Relaxed point defects in TbMg (Pm-3m)

Each is one defect in a periodic cell, named by the atoms that it adds and removes. Nearby atoms may have rearranged, and its site needn't be the most stable one. Unless it was free, the lattice is the bulk crystal's, which may come from another functional.

One interstitial H atom (HMg4Tb4, net moment 0.9 μB), relaxed in r2SCAN with the lattice free:
9
Lattice="-3.7211 -3.721 -3.9249 -3.721 -3.7211 3.9248 -3.721 3.721 3.9249" pbc="T T T"
Mg -5.498 -5.495 -1.847
Tb -3.568 -3.565 -0.118
H -1.777 -1.774 -0.118
Mg -5.498 -5.495 1.611
Mg -5.498 -1.774 1.845
Tb -7.289 -3.705 3.807
Tb -3.707 -3.705 3.807
Tb -3.707 0.156 3.807
Mg -5.498 -1.774 5.769
